Relaxed structures from a DFT study of these cases:
- solid Co(C6H12N3S2)3 (C6H12N3S2 has SMILES CN(C)C(=S)N=C([S-])N(C)C); molecular crystal, 4 formula units per primitive cell
- gaseous Co(C6H12N3S2)3 (C6H12N3S2 has SMILES CN(C)C(=S)N=C([S-])N(C)C); 4 formula units per primitive cell

They can include metastable forms, forms that only their symmetry keeps from distorting, and reference structures, such as a clean host or a free molecule. Many lattices were held, and may come from another functional.

The crystal (Co(C6H12N3S2)3), relaxed in rev-vdW-DF2 with the lattice free:
{"group": "Pca2_1", "cell": {"a": 14.695, "b": 13.802, "c": 13.473}, "sites": [["C", "4a", 0.0044, 0.8605, 0.8461], ["C", "4a", 0.0093, 0.8119, 0.6706], ["C", "4a", 0.0383, 0.891, 0.1154], ["C", "4a", 0.0547, 0.3903, 0.5945], ["C", "4a", 0.0822, 0.3322, 0.1536], ["C", "4a", 0.1111, 0.9406, 0.7321], ["C", "4a", 0.1118, 0.284, 0.7297], ["C", "4a", 0.1199, 0.7927, 0.242], ["C", "4a", 0.1519, 0.3722, 0.3155], ["C", "4a", 0.1556, 0.6465, 0.749], ["C", "4a", 0.1721, 0.7933, 0.0691], ["C", "4a", 0.1785, 0.1634, 0.836], ["C", "4a", 0.1797, 0.2758, 0.5627], ["C", "4a", 0.1815, 0.5682, 0.9132], ["C", "4a", 0.1918, 0.4683, 0.1694], ["C", "4a", 0.2007, 0.6723, 0.3358], ["C", "4a", 0.2048, 0.0778, 0.2405], ["C", "4a", 0.2348, 0.0344, 0.4193], ["Co", "4a", 0.0026, 0.7359, 0.4367], ["H", "4a", 0.0054, 0.8587, 0.0497], ["H", "4a", 0.0095, 0.6079, 0.1362], ["H", "4a", 0.0121, 0.1021, 0.6748], ["H", "4a", 0.0126, 0.9293, 0.8864], ["H", "4a", 0.0409, 0.3749, 0.5156], ["H", "4a", 0.0457, 0.8038, 0.8831], ["H", "4a", 0.0637, 0.9637, 0.0947], ["H", "4a", 0.0671, 0.1618, 0.3481], ["H", "4a", 0.0862, 0.4629, 0.5987], ["H", "4a", 0.0928, 0.6047, 0.76], ["H", "4a", 0.0995, 0.3222, 0.3421], ["H", "4a", 0.1034, 0.0009, 0.7846], ["H", "4a", 0.1076, 0.5785, 0.9216], ["H", "4a", 0.1131, 0.9693, 0.6561], ["H", "4a", 0.139, 0.7236, 0.7403], ["H", "4a", 0.1442, 0.7275, 0.0337], ["H", "4a", 0.1452, 0.4427, 0.3536], ["H", "4a", 0.1462, 0.2266, 0.5091], ["H", "4a", 0.1537, 0.0213, 0.2541], ["H", "4a", 0.1575, 0.5383, 0.1832], ["H", "4a", 0.1706, 0.1438, 0.2141], ["H", "4a", 0.1764, 0.9029, 0.7466], ["H", "4a", 0.1783, 0.8504, 0.0124], ["H", "4a", 0.1864, 0.9774, 0.3978], ["H", "4a", 0.1884, 0.6235, 0.6793], ["H", "4a", 0.1927, 0.4909, 0.896], ["H", "4a", 0.2014, 0.459, 0.0892], ["H", "4a", 0.2015, 0.0009, 0.9463], ["H", "4a", 0.2058, 0.0758, 0.4819], ["H", "4a", 0.2108, 0.3357, 0.5207], ["H", "4a", 0.2155, 0.586, 0.9834], ["H", "4a", 0.2197, 0.3413, 0.332], ["H", "4a", 0.2327, 0.2356, 0.602], ["H", "4a", 0.2397, 0.7763, 0.0986], ["H", "4a", 0.2413, 0.4696, 0.7065], ["H", "4a", 0.2481, 0.0537, 0.6817], ["N", "4a", 0.0342, 0.8757, 0.744], ["N", "4a", 0.053, 0.2523, 0.1989], ["N", "4a", 0.1119, 0.8279, 0.1477], ["N", "4a", 0.1138, 0.3145, 0.6332], ["N", "4a", 0.1407, 0.3871, 0.209], ["N", "4a", 0.1619, 0.2056, 0.7488], ["N", "4a", 0.1803, 0.7223, 0.2538], ["N", "4a", 0.2148, 0.6314, 0.8348], ["N", "4a", 0.2468, 0.0961, 0.8338], ["S", "4a", 0.0479, 0.3548, 0.8102], ["S", "4a", 0.0538, 0.3782, 0.0382], ["S", "4a", 0.0573, 0.8508, 0.3345], ["S", "4a", 0.0634, 0.8265, 0.5574], ["S", "4a", 0.1243, 0.1768, 0.9497], ["S", "4a", 0.1313, 0.6464, 0.4369]]}

A free molecule (18 C, 1 Co, 36 H, 9 N and 6 S atoms), relaxed in rev-vdW-DF2:
70
pbc="F F F"
H -1.908 1.571 -4.173
H -1.487 2.342 -5.739
H -2.127 3.325 -4.383
H 0.97 4.384 -4.797
H 0.387 3.316 -6.112
H 1.788 2.834 -5.099
H 4.064 4.327 0.211
H 5.303 3.346 -0.633
H 4.032 2.553 0.358
H 3.261 4.626 -3.128
H 3.947 3.043 -3.555
H 4.921 4.207 -2.598
H -1.597 -3.174 0.062
H -3.352 -3.434 -0.18
H -2.504 -4.283 1.148
H -3.063 -3.198 3.391
H -4.498 -3.196 2.323
H -3.978 -1.682 3.145
H -3.269 3.831 2.932
H -1.579 3.529 3.398
H -2.865 3.509 4.649
H -4.675 0.868 3.729
H -4.017 1.783 5.12
H -3.326 0.191 4.673
H 1.043 -1.83 4.438
H -0.405 -2.879 4.369
H -0.457 -1.22 3.675
H -0.115 -4.662 2.677
H 1.513 -4.352 3.351
H 1.262 -4.374 1.569
H 1.43 -1.823 -3.555
H 3.147 -2.014 -3.131
H 2.23 -3.414 -3.774
H 2.927 -4.281 -0.646
H 2.361 -4.876 -2.237
H 1.221 -4.743 -0.862
N 1.547 2.682 -2.656
N -2.507 -0.154 2.341
N 0.97 -2.549 0.295
S -0.99 1.908 -1.824
S 1.506 2.418 0.107
S -1.758 -0.63 -0.281
S -1.336 2.125 1.259
S 0.833 -0.175 1.705
S 1.191 -0.385 -1.435
C 0.259 2.428 -2.901
C 2.136 2.77 -1.462
C -2.362 -0.976 1.301
C -2.246 1.157 2.362
C 0.777 -1.88 1.433
C 1.288 -2.018 -0.89
N -0.113 2.651 -4.202
N 3.415 3.256 -1.515
N -2.809 -2.256 1.51
N -2.79 1.816 3.435
N 0.559 -2.663 2.538
N 1.754 -2.931 -1.803
C -1.483 2.466 -4.648
C 0.811 3.334 -5.1
C 4.248 3.381 -0.33
C 3.912 3.812 -2.769
C -2.552 -3.342 0.577
C -3.634 -2.599 2.658
C -2.62 3.248 3.611
C -3.755 1.124 4.283
C 0.168 -2.111 3.825
C 0.822 -4.094 2.529
C 2.166 -2.523 -3.136
C 2.084 -4.28 -1.359
Co -0.079 0.838 -0.075

A free molecule (18 C, 1 Co, 36 H, 9 N and 6 S atoms), relaxed in rev-vdW-DF2:
70
pbc="F F F"
H 4.859 4.297 1.029
H 3.779 5.718 1.188
H 3.801 4.754 -0.326
H 1.077 3.983 2.516
H 2.097 5.461 2.493
H 2.603 4.02 3.431
H 4.773 3.175 -2.203
H 6.11 2.085 -2.693
H 5.893 2.545 -0.975
H 3.953 -0.665 -2.682
H 5.57 -0.725 -1.939
H 5.321 0.211 -3.447
H -3.538 0.304 0.228
H -4.452 0.573 1.744
H -5.02 -0.654 0.573
H -3.448 -2.894 2.909
H -4.417 -3.043 1.417
H -4.971 -1.955 2.725
H -1.421 -3.856 4.45
H -0.494 -5.339 4.07
H -1.643 -4.657 2.875
H 2.239 -3.784 2.632
H 1.587 -5.055 3.716
H 1.9 -3.402 4.336
H -1.718 -4.187 -1.891
H -3.24 -4.015 -0.966
H -1.676 -3.512 -0.234
H -4.587 -2.159 -1.839
H -3.72 -2.802 -3.265
H -3.686 -1.038 -2.908
H -0.749 3.749 -1.845
H -0.288 3.373 -3.522
H -1.867 4.154 -3.189
H -2.699 1.114 -4.314
H -3.274 2.78 -4.001
H -3.779 1.433 -2.934
N 3.344 2.335 -0.244
N -1.379 -2.308 2.126
N -1.981 0.006 -1.901
S 1.538 1.602 1.738
S 2.785 -0.378 -0.442
S -1.242 0.355 1.383
S 1.275 -1.491 1.999
S -0.014 -1.666 -0.916
S 0.264 1.478 -1.181
C 2.614 2.614 0.838
C 3.54 1.135 -0.794
C -1.963 -1.177 1.729
C -0.082 -2.485 2.391
C -1.566 -1.201 -1.515
C -1.248 1.123 -1.932
N 2.789 3.889 1.311
N 4.521 1.122 -1.75
N -3.33 -1.235 1.641
N 0.195 -3.64 3.078
N -2.482 -2.21 -1.669
N -1.803 2.135 -2.674
C 3.867 4.708 0.769
C 2.108 4.363 2.504
C 5.369 2.298 -1.913
C 4.863 -0.08 -2.492
C -4.124 -0.19 1.015
C -4.081 -2.345 2.206
C -0.903 -4.412 3.649
C 1.552 -3.987 3.465
C -2.259 -3.555 -1.163
C -3.686 -2.039 -2.468
C -1.14 3.42 -2.819
C -2.95 1.846 -3.527
Co 0.738 -0.015 0.402
